Relaxed structures from a DFT study of these cases:
- Cu on Ga's site with added H near the interface of amorphous Al2O3 on amorphous InGaZnO4
- Cu on Ga's site near the interface of amorphous Al2O3 on amorphous InGaZnO4

They can include metastable forms and reference structures, such as a clean host or a free molecule. Learned potentials proposed many of the starting structures, and made any amorphous part.

A periodic cell (Al52CuGa19HIn20O158Zn20, charge +4, net moment 1 μB), relaxed in r2SCAN:
271
Lattice="11 0 0 0 11 0 0 0 25.6374" pbc="T T T"
Ga 8.332 3.707 0.071
O 7.609 9.428 0.178
O 0.287 9.875 0.255
In 2.643 3.981 0.525
Zn 3.496 0.537 0.706
O 5.795 7.156 0.709
Zn 6.789 0.007 0.842
In 9.435 9.051 1.042
Ga 5.739 5.268 1.115
In 3.646 7.524 1.098
O 1.441 7.702 1.14
O 5.808 3.187 1.183
O 9.034 5.193 1.158
In 0.039 6.122 1.179
O 3.891 5.397 1.363
Zn 0.124 2.87 1.581
O 9.162 2.999 1.609
O 3.352 9.804 1.624
O 0.26 0.955 1.692
O 2.995 2.19 1.661
Zn 1.476 9.603 1.857
O 0.979 4.463 2.184
O 5.751 0.267 2.448
O 9.643 7.484 2.51
O 8.745 10.565 2.458
Ga 5.838 2.114 2.605
O 6.425 5.513 2.911
Zn 8.449 5.821 3.02
Ga 10.328 0.256 3.101
O 4.326 7.699 3.119
Ga 2.85 2.025 3.476
O 0.376 9.701 3.491
Zn 8.906 2.878 3.558
In 4.252 9.876 3.552
O 1.048 6.706 3.681
O 7.247 2.043 3.769
O 4.618 2.683 3.91
Zn 4.985 4.699 3.997
Ga 1.347 4.875 3.985
Ga 10.715 7.945 3.967
O 2.877 0.361 4.199
In 7.365 10.902 4.176
O 9.391 4.559 4.279
Zn 2.864 7.119 4.254
In 6.032 7.322 4.345
O 1.638 3.022 4.387
O 10.118 1.457 4.483
O 6.008 9.382 4.547
O 3.212 5.2 4.588
O 7.936 6.887 5.023
Zn 1.564 10.163 5.048
O 2.93 8.815 5.144
O 8.773 10.079 5.512
Ga 5.636 2.419 5.568
O 6.179 4.211 5.583
Zn 0.108 2.974 5.651
O 10.623 8.105 5.764
O 6.542 0.908 5.939
O 0.837 4.941 5.913
In 8.317 4.986 5.984
O 5.067 6.819 6.189
In 2.754 4.079 6.411
In 9.769 0.575 6.512
O 4.076 2.35 6.611
In 8.653 8.254 6.615
Zn 0.29 6.565 6.761
O 0.83 10.761 6.752
O 9.649 2.692 6.998
In 3.842 8.278 6.957
Zn 2.693 0.944 7.081
O 1.44 2.544 7.173
O 4.108 10.383 7.322
Zn 5.63 5.396 7.418
O 9.398 6.301 7.418
O 1.715 7.72 7.653
In 6.315 10.815 7.658
O 7.403 4.49 7.814
O 7.026 8.812 7.838
Ga 0.819 9.345 7.961
O 8.379 0.445 8.124
O 3.966 4.536 8.054
In 8.027 2.567 8.518
O 6.014 1.932 8.641
Ga 4.341 2.752 8.591
O 10.099 9.086 8.619
In 0.153 3.054 8.749
Zn 8.519 5.536 9.049
O 3.288 1.197 9.103
O 4.136 8.297 9.092
Ga 3.841 10.232 9.214
O 5.915 6.1 9.343
O 10.885 1.102 9.442
O 1.945 9.786 9.451
Zn 2.247 7.608 9.612
O 9.377 3.826 9.67
In 6.266 8.163 9.685
O 5.644 10.407 9.805
O 1.567 3.865 10.019
In 9.3 10.933 9.968
Zn 1.599 0.621 10.057
Ga 9.993 7.962 10.135
O 8.359 7.08 10.228
O 0.461 6.94 10.373
Zn 6.04 1.289 10.52
O 4.471 3.476 10.453
Ga 4.709 5.326 10.454
O 7.999 1.503 10.561
O 3.01 6.183 10.728
Ga 2.799 3.061 11.213
O 9.744 9.414 11.302
In 0.881 5.226 11.529
O 2.151 1.424 11.681
H 3.019 6.467 11.67
In 9.084 2.783 11.764
O 6.209 8.484 11.906
Zn 7.885 6.407 12.035
O 3.691 9.319 12.035
O 5.203 1.27 12.22
O 5.33 6.037 12.167
O 10.89 3.526 12.302
Cu 4.593 7.732 12.3
O 8.119 4.588 12.384
Zn 5.24 10.393 12.456
O 2.679 4.275 12.594
O 10.071 0.96 12.753
Ga 0.891 1.249 12.992
Ga 9.881 9.138 13.127
O 3.19 7.223 13.3
O 8.486 7.801 13.31
Ga 2.306 9.092 13.279
O 0.566 8.312 13.362
Zn 4.231 4.912 13.473
O 0.287 5.635 13.548
Ga 5.903 2.103 13.651
O 7.76 2.223 13.669
O 1.59 10.747 13.82
Ga 6.882 8.451 13.886
O 5.838 3.908 13.993
Al 7.734 4.094 14.036
Al 0.025 3.967 14.093
O 6.378 10.195 14.09
O 0.92 2.437 14.351
Al 0.567 6.991 14.561
O 9.527 10.006 14.687
In 9.307 1.139 14.797
O 9.389 3.71 14.861
O 7.505 5.619 15.006
O 3.144 9.189 15.02
O 5.744 7.608 15.189
O 5.325 1.472 15.326
Al 3.648 7.494 15.308
O 4.129 5.715 15.357
O 1.972 6.748 15.549
Al 1.998 10.453 15.556
O 10.262 7.291 15.687
Al 6.217 10.974 15.677
O 3.069 3.431 15.817
Al 5.851 5.698 15.778
O 0.649 4.284 15.949
Al 8.689 6.531 16.005
Al 1.422 2.514 16.075
Al 2.391 5.058 16.052
O 7.834 0.416 16.233
Al 9.87 9.024 16.169
O 2.29 0.993 16.277
O 8.168 8.271 16.277
O 0.557 9.689 16.307
Al 4.616 2.79 16.365
O 10.57 1.916 16.568
Al 9.838 3.627 16.68
O 5.79 4.11 16.725
O 5.563 9.762 16.781
Al 6.533 8.222 16.922
O 8.974 5.208 17.171
O 8.133 2.88 17.319
O 3.927 7.684 17.255
O 6.65 6.394 17.358
Al 7.306 4.399 17.599
O 2.781 10.166 17.709
Al 7.919 1.217 17.8
O 2.319 5.284 17.827
Al 4.237 9.317 17.849
O 4.338 1.952 17.874
O 1.59 2.595 18.043
Al 1.044 9.595 18
Al 2.687 1.064 18.104
Al 2.729 6.904 18.319
O 1.288 7.894 18.431
O 10.12 9.125 18.367
O 10.433 3.654 18.498
Al 10.922 1.807 18.572
O 6.514 0.557 18.663
O 6.786 8.506 18.702
O 0.883 0.187 18.796
O 9.343 0.871 18.78
Al 1.203 4.264 18.79
Al 7.222 6.789 19.139
Al 10.67 7.494 19.233
O 7.472 4.787 19.326
O 8.986 6.815 19.331
Al 5.138 1.555 19.421
Al 9.416 4.993 19.366
O 0.179 5.748 19.621
O 4.604 9.375 19.636
Al 9.502 10.317 19.584
Al 6.429 9.981 19.784
O 3.401 0.938 19.852
O 3.52 6.742 19.876
O 0.504 1.919 20.398
O 5.956 2.857 20.433
O 2.07 4.128 20.362
O 5.988 6.424 20.378
O 8.046 10.162 20.507
Al 1.033 0.203 20.666
Al 4.865 7.787 20.734
Al 6.122 4.667 20.801
O 5.614 0.387 20.903
O 0.142 8.068 20.874
O 2.196 9.829 20.87
Al 3.847 10.563 20.937
O 9.629 4.378 21.013
Al 2.969 5.516 21.027
O 10.527 10.289 21.002
Al 1.424 2.899 21.486
O 6.206 8.812 21.464
Al 0.052 5.498 21.625
O 4.375 4.632 21.703
Al 6.516 1.724 21.766
O 1.66 6.403 21.849
Al 1.753 8.279 21.796
O 3.635 8.121 22.032
Al 7.639 9.552 22.12
O 8.195 2.151 22.306
O 7.143 4.752 22.316
Al 8.719 3.901 22.402
O 0.997 0.499 22.495
O 2.785 2.371 22.514
O 0.612 3.982 22.59
O 9.966 6.179 22.783
Al 10.653 10.211 22.84
O 3.911 10.879 22.782
O 9.119 9.074 22.948
Al 4.162 3.373 22.951
O 7.068 10.995 23.143
O 5.605 2.344 23.154
Al 2.482 0.787 23.316
O 0.851 8.903 23.296
Al 6.641 5.718 23.721
O 5.099 6.418 23.695
Al 9.378 7.462 23.698
Al 4.185 7.859 23.665
Al 8.383 1.158 23.807
Al 5.362 10.764 23.8
O 9.946 0.389 24.146
O 9.339 3.844 24.11
O 7.678 7.109 24.169
Al 0.133 3.932 24.268
O 5.391 9.066 24.28
O 4.087 3.455 24.714
O 2.863 7.999 24.778
O 2.118 0.503 24.972
Al 1.084 8.373 25.024
Al 5.713 2.587 25.067
O 6.722 4.59 25.123
O 7.551 1.951 25.169
O 1.051 5.092 25.216
O 10.311 7.604 25.223
Al 6.614 8.133 25.176
O 5.224 0.751 25.288
O 0.453 2.514 25.259
Al 0.382 0.703 25.465

A periodic cell (Al52CuGa19HIn20O158Zn20, charge +4, net moment 1 μB), relaxed in r2SCAN:
271
Lattice="11 0 0 0 11 0 0 0 25.6374" pbc="T T T"
Ga 8.286 3.716 0.085
O 7.587 9.468 0.184
O 0.274 9.895 0.215
In 2.603 3.972 0.511
Zn 3.497 0.554 0.689
O 5.723 7.177 0.667
Zn 6.85 0.137 0.778
Ga 5.697 5.288 1.091
In 3.599 7.531 1.086
O 1.414 7.727 1.137
In 9.414 9.084 1.052
O 5.777 3.208 1.155
O 9.01 5.201 1.155
In 0.022 6.136 1.229
O 3.848 5.4 1.336
Zn 0.096 2.867 1.601
O 9.135 3 1.608
O 3.326 9.825 1.602
O 0.259 0.952 1.682
O 2.987 2.198 1.662
Zn 1.451 9.648 1.833
O 0.956 4.452 2.204
O 5.75 0.289 2.394
O 8.728 10.617 2.419
O 9.626 7.507 2.513
Ga 5.794 2.133 2.578
O 6.398 5.543 2.865
Zn 8.422 5.834 3.029
Ga 10.31 0.274 3.093
O 4.289 7.71 3.094
Ga 2.832 2.038 3.476
O 0.358 9.72 3.473
In 4.225 9.889 3.519
Zn 8.884 2.898 3.565
O 7.211 2.076 3.741
O 1.016 6.692 3.667
O 4.594 2.691 3.902
Zn 4.963 4.719 3.97
Ga 1.319 4.862 4.01
Ga 10.712 7.964 3.962
In 7.33 10.928 4.125
O 2.869 0.376 4.204
Zn 2.841 7.113 4.233
O 9.386 4.574 4.28
In 6.013 7.34 4.295
O 1.62 3.011 4.415
O 10.101 1.48 4.463
O 5.98 9.404 4.511
O 3.188 5.196 4.594
O 7.918 6.882 4.97
Zn 1.539 10.191 5.04
O 2.885 8.825 5.102
O 8.758 10.075 5.426
Ga 5.673 2.465 5.53
O 6.164 4.257 5.525
Zn 0.144 2.966 5.714
O 10.634 8.128 5.759
O 6.582 0.954 5.922
O 0.845 4.941 5.943
In 8.298 4.988 5.984
O 5.023 6.826 6.107
In 9.737 0.562 6.449
In 2.778 4.119 6.449
In 8.645 8.243 6.537
O 4.127 2.411 6.636
O 0.799 10.779 6.747
Zn 0.26 6.566 6.773
In 3.824 8.297 6.89
O 9.724 2.641 7.037
Zn 2.724 0.961 7.075
O 1.507 2.577 7.253
Zn 5.661 5.389 7.302
O 4.12 10.414 7.269
O 9.367 6.321 7.406
O 1.701 7.713 7.64
In 6.331 10.823 7.609
O 7.022 8.826 7.717
O 7.417 4.399 7.788
Ga 0.801 9.332 7.925
O 8.416 0.416 8.108
O 3.996 4.56 8.146
In 8.055 2.53 8.514
Ga 4.396 2.69 8.595
O 6.049 1.842 8.666
O 10.107 9.085 8.664
In 0.185 3.063 8.814
Zn 8.482 5.508 9.034
O 4.152 8.308 8.986
O 3.321 1.155 9.111
O 5.946 6.117 9.194
Ga 3.86 10.216 9.168
O 1.947 9.794 9.386
In 6.278 8.141 9.541
Zn 2.251 7.665 9.615
O 10.902 1.174 9.658
O 9.371 3.779 9.697
O 5.683 10.312 9.781
In 9.354 10.872 9.936
Zn 1.639 0.587 10.091
O 1.575 3.887 10.141
Ga 4.562 5.295 10.071
O 8.297 7.09 10.214
Ga 9.969 7.918 10.157
O 4.506 3.437 10.406
O 0.486 6.966 10.404
Zn 6.095 1.155 10.536
O 8.034 1.412 10.587
O 3.185 6.413 10.783
Ga 2.884 3.047 11.245
O 9.754 9.371 11.34
In 1.18 5.396 11.604
O 2.208 1.424 11.708
In 9.151 2.715 11.721
Cu 4.441 7.504 11.762
O 3.512 9.198 11.828
O 5.446 5.965 11.885
Zn 7.552 6.384 11.947
O 5.981 8.423 12.083
O 5.251 1.16 12.238
O 10.65 3.974 12.373
O 8.23 4.617 12.399
Zn 5.065 10.273 12.472
O 2.821 4.297 12.576
O 10.179 1.091 12.768
Ga 0.998 1.234 13.056
Ga 9.825 8.959 13.139
Zn 4.453 4.879 13.319
O 8.364 7.732 13.276
Ga 2.311 9.073 13.26
H 2.655 6.447 13.445
O 3.2 7.244 13.518
O 0.575 8.274 13.454
Ga 6.01 2.023 13.628
O 7.874 2.224 13.71
O 0.78 5.666 13.732
O 5.968 3.856 13.858
Ga 6.769 8.422 13.878
O 1.62 10.724 13.856
Al 7.814 4.099 14.077
O 6.327 10.189 14.094
Al 0.083 4.105 14.195
O 0.989 2.581 14.264
O 9.528 9.934 14.652
In 9.35 1.049 14.786
Al 0.671 7.05 14.761
O 9.443 3.9 14.905
O 7.467 5.607 15.043
O 3.209 9.209 15.001
O 5.385 1.486 15.321
O 4.149 5.691 15.31
O 5.728 7.609 15.26
Al 3.707 7.517 15.382
Al 2.042 10.416 15.6
O 10.238 7.245 15.72
Al 6.224 10.955 15.679
O 3.093 3.401 15.804
Al 5.838 5.719 15.841
O 2.03 6.82 15.832
Al 1.427 2.525 16.037
O 0.701 4.29 16.067
Al 2.496 5.05 16.074
Al 8.655 6.498 16.063
O 7.859 0.348 16.228
O 2.264 0.998 16.246
Al 9.85 9.001 16.173
O 8.17 8.251 16.328
O 0.563 9.636 16.305
O 10.551 1.899 16.433
Al 4.626 2.766 16.363
Al 9.796 3.574 16.702
O 5.776 4.105 16.724
O 5.568 9.778 16.807
Al 6.524 8.228 16.96
O 8.944 5.17 17.238
O 8.089 2.836 17.276
O 4.014 7.692 17.3
O 6.659 6.389 17.395
Al 7.279 4.356 17.634
O 2.78 10.169 17.637
Al 7.921 1.172 17.785
O 4.332 1.924 17.863
O 2.537 5.207 17.852
Al 4.243 9.339 17.871
O 1.558 2.564 18.026
Al 1.046 9.597 18.011
Al 2.672 1.064 18.088
Al 2.749 6.888 18.284
O 10.152 9.089 18.384
O 10.353 3.514 18.5
O 1.374 7.957 18.534
Al 10.92 1.778 18.635
Al 1.183 4.28 18.627
O 6.514 0.547 18.664
O 9.356 0.807 18.742
O 6.782 8.513 18.732
O 0.9 0.183 18.804
O 0.149 5.728 18.996
Al 7.228 6.796 19.172
Al 10.704 7.435 19.155
O 7.476 4.769 19.35
Al 9.455 5.02 19.254
Al 5.13 1.537 19.42
O 8.982 6.846 19.377
O 4.585 9.379 19.648
Al 9.491 10.271 19.599
O 3.386 0.911 19.834
Al 6.416 9.986 19.805
O 3.491 6.758 19.891
O 1.916 4.188 20.307
O 0.459 1.886 20.439
O 5.955 2.85 20.406
O 5.968 6.42 20.376
O 8.033 10.175 20.523
Al 0.992 0.172 20.691
Al 4.85 7.782 20.744
Al 6.133 4.658 20.784
O 2.147 9.785 20.847
O 5.602 0.39 20.901
Al 2.969 5.459 20.947
O 0.165 7.522 20.946
Al 3.812 10.544 20.935
O 9.733 4.605 20.981
O 10.514 10.221 21.003
Al 1.331 2.968 21.464
O 6.194 8.817 21.472
O 4.354 4.585 21.633
Al 6.531 1.737 21.748
Al 0.016 5.66 21.819
Al 1.757 8.259 21.8
O 1.739 6.338 21.937
O 3.619 8.172 22.031
Al 7.619 9.574 22.135
O 8.209 2.242 22.25
O 7.161 4.802 22.296
Al 8.783 4.027 22.381
O 0.984 0.433 22.51
O 2.713 2.401 22.468
O 0.556 4.02 22.63
Al 10.621 10.19 22.835
O 3.884 10.912 22.76
Al 4.123 3.363 22.913
O 9.863 6.046 23.047
O 9.09 9.042 22.955
O 7.072 0.062 23.111
O 5.59 2.369 23.122
Al 2.458 0.819 23.301
O 0.79 8.83 23.263
O 5.04 6.407 23.618
Al 6.597 5.741 23.703
Al 4.169 7.874 23.66
Al 8.412 1.272 23.77
Al 9.301 7.466 23.789
Al 5.349 10.803 23.767
O 9.93 0.418 24.121
O 9.306 3.715 24.125
O 7.601 7.14 24.197
Al 0.087 3.945 24.311
O 5.371 9.099 24.252
O 4.04 3.457 24.676
O 2.83 8.011 24.758
O 2.114 0.53 24.958
Al 5.672 2.611 25.037
Al 1.051 8.374 25.023
O 6.69 4.602 25.096
O 7.515 1.939 25.176
O 1.005 5.122 25.24
Al 6.572 8.193 25.2
O 5.192 0.784 25.25
O 0.478 2.536 25.281
O 10.269 7.635 25.27
Al 0.379 0.72 25.449

A periodic cell (Al52CuGa19HIn20O158Zn20, charge +4, net moment 1 μB), relaxed in r2SCAN:
271
Lattice="11 0 0 0 11 0 0 0 25.6374" pbc="T T T"
Ga 8.327 3.704 0.083
O 7.622 9.443 0.156
O 0.29 9.88 0.253
In 2.635 3.967 0.539
Zn 3.519 0.532 0.709
O 5.781 7.16 0.675
Zn 6.889 0.074 0.831
In 9.442 9.045 1.026
O 9.06 5.178 1.147
Ga 5.739 5.272 1.077
In 3.637 7.511 1.076
O 1.445 7.709 1.143
O 5.817 3.185 1.168
In 0.063 6.119 1.214
O 3.895 5.381 1.367
Zn 0.107 2.86 1.594
O 9.15 2.972 1.607
O 3.357 9.798 1.597
O 0.282 0.95 1.696
O 3.009 2.18 1.657
Zn 1.486 9.615 1.849
O 0.992 4.428 2.19
O 5.771 0.254 2.411
O 8.732 10.595 2.395
O 9.658 7.485 2.488
Ga 5.813 2.097 2.577
O 6.435 5.513 2.844
Zn 8.463 5.803 2.993
Ga 10.32 0.241 3.077
O 4.309 7.68 3.072
Ga 2.841 1.998 3.466
O 0.366 9.69 3.465
In 4.254 9.848 3.517
Zn 8.909 2.844 3.563
O 1.031 6.651 3.667
O 7.22 2.049 3.756
O 4.601 2.643 3.888
Zn 4.937 4.682 3.886
Ga 1.295 4.813 4.011
Ga 10.734 7.93 3.952
In 7.364 10.894 4.136
O 2.894 0.334 4.182
O 9.456 4.533 4.218
Zn 2.874 7.052 4.22
In 6.065 7.304 4.214
O 1.61 2.949 4.399
O 10.096 1.421 4.465
O 6.018 9.361 4.494
O 3.174 5.125 4.564
O 7.964 6.84 4.916
Zn 1.572 10.149 5.006
O 2.909 8.781 5.07
O 6.169 4.222 5.415
O 8.789 10.008 5.413
Ga 5.718 2.416 5.494
Zn 0.186 2.876 5.742
O 10.664 8.083 5.75
O 6.631 0.913 5.934
O 0.843 4.867 5.934
In 8.362 4.947 5.906
O 5.004 6.77 5.966
In 9.809 0.454 6.449
In 2.793 4.046 6.418
In 8.668 8.182 6.524
O 4.179 2.346 6.621
Zn 0.271 6.501 6.74
O 0.88 10.717 6.728
In 3.877 8.232 6.836
Zn 2.741 0.908 7.087
O 9.833 2.488 7.087
Zn 5.665 5.259 7.057
O 4.183 10.334 7.235
O 1.565 2.53 7.272
O 9.365 6.26 7.361
O 7.505 4.176 7.606
O 1.759 7.612 7.576
In 6.376 10.736 7.596
O 7.018 8.734 7.684
Ga 0.88 9.248 7.883
O 8.45 0.305 8.092
O 4.036 4.505 8.081
In 8.092 2.409 8.47
Ga 4.455 2.611 8.572
O 10.179 9.02 8.589
O 6.079 1.716 8.691
O 6.124 5.946 8.814
In 0.223 2.974 8.86
Zn 8.366 5.428 8.922
O 4.175 8.174 8.96
O 3.37 1.085 9.101
Ga 3.92 10.15 9.107
O 2.034 9.695 9.327
Zn 2.34 7.467 9.512
In 6.292 7.94 9.487
O 0.023 1.046 9.614
O 9.354 3.734 9.663
O 5.698 10.16 9.808
Ga 4.722 5.271 9.86
In 9.408 10.851 9.907
O 1.614 3.925 10.091
O 8.399 7.033 10.131
Ga 10.053 7.863 10.072
Zn 1.737 0.434 10.171
O 4.564 3.438 10.355
O 0.597 6.95 10.366
Zn 6.129 0.992 10.565
O 8.059 1.355 10.582
O 3.303 6.211 10.787
Ga 2.921 3.05 11.158
O 5.797 6.489 11.165
H 3.35 9.049 11.317
O 9.768 9.332 11.253
In 1.334 5.416 11.597
O 2.22 1.46 11.698
In 8.967 2.869 11.66
O 3.121 9.838 11.827
Zn 7.712 6.403 11.905
Cu 4.386 7.108 12.073
O 5.219 1.144 12.248
O 10.82 3.412 12.366
O 8.111 4.633 12.418
O 2.743 4.171 12.601
O 5.437 8.452 12.635
Zn 4.924 10.322 12.7
O 10.164 1.211 12.788
Ga 1.018 1.316 13.041
Ga 9.725 9.003 13.05
O 8.236 7.843 13.209
O 3.082 7.412 13.301
O 0.456 8.29 13.343
Ga 2.165 9.132 13.308
O 0.366 5.567 13.474
Ga 5.944 2.013 13.651
O 7.781 2.238 13.684
O 5.811 3.845 13.923
Zn 3.996 4.42 13.901
O 1.473 10.775 13.929
Al 7.692 4.12 14.049
Ga 6.694 8.482 13.992
Al 0.002 3.962 14.121
O 6.371 10.288 14.199
O 0.991 2.512 14.387
Al 0.545 6.951 14.498
O 9.473 10.043 14.532
In 9.3 1.179 14.817
O 9.368 3.779 14.889
O 7.411 5.635 15.04
O 3.111 9.267 15.032
Al 3.595 7.554 15.266
O 5.354 1.526 15.392
O 4.092 5.776 15.358
O 5.701 7.656 15.383
O 10.171 7.285 15.526
O 1.911 6.792 15.557
Al 1.956 10.478 15.654
Al 6.229 0.025 15.781
O 3.102 3.51 15.789
Al 5.795 5.81 15.883
O 0.636 4.332 15.976
Al 8.63 6.546 16.01
Al 9.822 9.041 15.967
Al 1.397 2.557 16.115
Al 2.335 5.128 16.107
O 7.881 0.426 16.29
O 2.282 1.052 16.305
O 8.169 8.313 16.304
O 0.44 9.723 16.343
Al 4.627 2.824 16.424
O 10.552 1.964 16.57
Al 9.807 3.671 16.706
O 5.751 4.184 16.767
O 5.546 9.816 16.875
Al 6.541 8.286 17.002
O 8.961 5.253 17.182
O 8.105 2.922 17.325
O 3.865 7.708 17.275
O 6.675 6.434 17.431
Al 7.293 4.452 17.626
O 2.694 10.167 17.667
Al 7.928 1.264 17.844
O 4.302 1.995 17.913
O 2.295 5.316 17.867
Al 4.167 9.341 17.856
Al 2.643 1.087 18.137
O 1.574 2.649 18.055
Al 0.928 9.608 18.05
Al 2.696 6.941 18.361
O 10.41 3.689 18.518
O 1.246 7.906 18.457
Al 10.911 1.851 18.616
O 10.136 9.159 18.561
O 6.508 0.608 18.68
O 0.884 0.241 18.81
O 9.341 0.927 18.833
Al 1.18 4.303 18.84
O 6.821 8.545 18.763
Al 7.233 6.822 19.198
Al 10.653 7.525 19.315
Al 5.118 1.578 19.447
O 7.476 4.797 19.361
Al 9.407 5.007 19.426
O 8.985 6.82 19.404
O 4.58 9.393 19.636
O 0.175 5.762 19.674
Al 9.478 10.38 19.668
Al 6.411 10.017 19.813
O 3.378 0.94 19.862
O 3.508 6.763 19.902
O 0.507 1.961 20.417
O 2.07 4.148 20.392
O 5.978 6.44 20.401
O 5.949 2.869 20.452
O 8.012 10.243 20.562
Al 1.025 0.238 20.697
Al 4.857 7.807 20.745
Al 6.118 4.678 20.82
O 5.586 0.405 20.912
O 2.172 9.848 20.882
O 9.645 4.362 21.048
O 0.148 8.062 20.954
Al 3.828 10.569 20.955
Al 2.97 5.534 21.055
O 10.513 10.357 21.062
Al 1.432 2.915 21.522
O 6.197 8.835 21.468
O 4.378 4.644 21.706
Al 0.061 5.503 21.664
Al 6.513 1.727 21.78
Al 1.758 8.306 21.835
O 1.667 6.421 21.891
O 3.634 8.16 22.041
Al 7.627 9.568 22.149
O 8.192 2.153 22.317
O 7.149 4.763 22.321
Al 8.715 3.899 22.425
O 1.009 0.547 22.518
O 2.807 2.389 22.522
O 0.63 4.001 22.625
O 9.952 6.181 22.797
O 3.908 10.89 22.793
Al 10.656 10.241 22.872
Al 4.173 3.398 22.965
O 9.116 9.088 22.961
O 7.054 0.01 23.157
O 5.614 2.369 23.163
Al 2.497 0.814 23.338
O 0.86 8.943 23.32
Al 6.643 5.732 23.72
O 5.091 6.41 23.663
Al 9.374 7.473 23.706
Al 4.187 7.856 23.667
Al 8.384 1.163 23.815
Al 5.353 10.764 23.816
O 9.34 3.827 24.124
O 9.948 0.406 24.164
O 7.67 7.126 24.164
Al 0.132 3.94 24.297
O 5.386 9.066 24.275
O 4.085 3.467 24.722
O 2.853 7.979 24.764
O 2.129 0.51 24.985
Al 1.08 8.373 25.033
Al 5.702 2.581 25.067
O 6.732 4.597 25.113
O 7.55 1.93 25.188
O 1.053 5.104 25.235
O 10.318 7.604 25.22
Al 6.617 8.155 25.178
O 5.221 0.761 25.284
O 0.47 2.521 25.272
Al 0.397 0.709 25.478
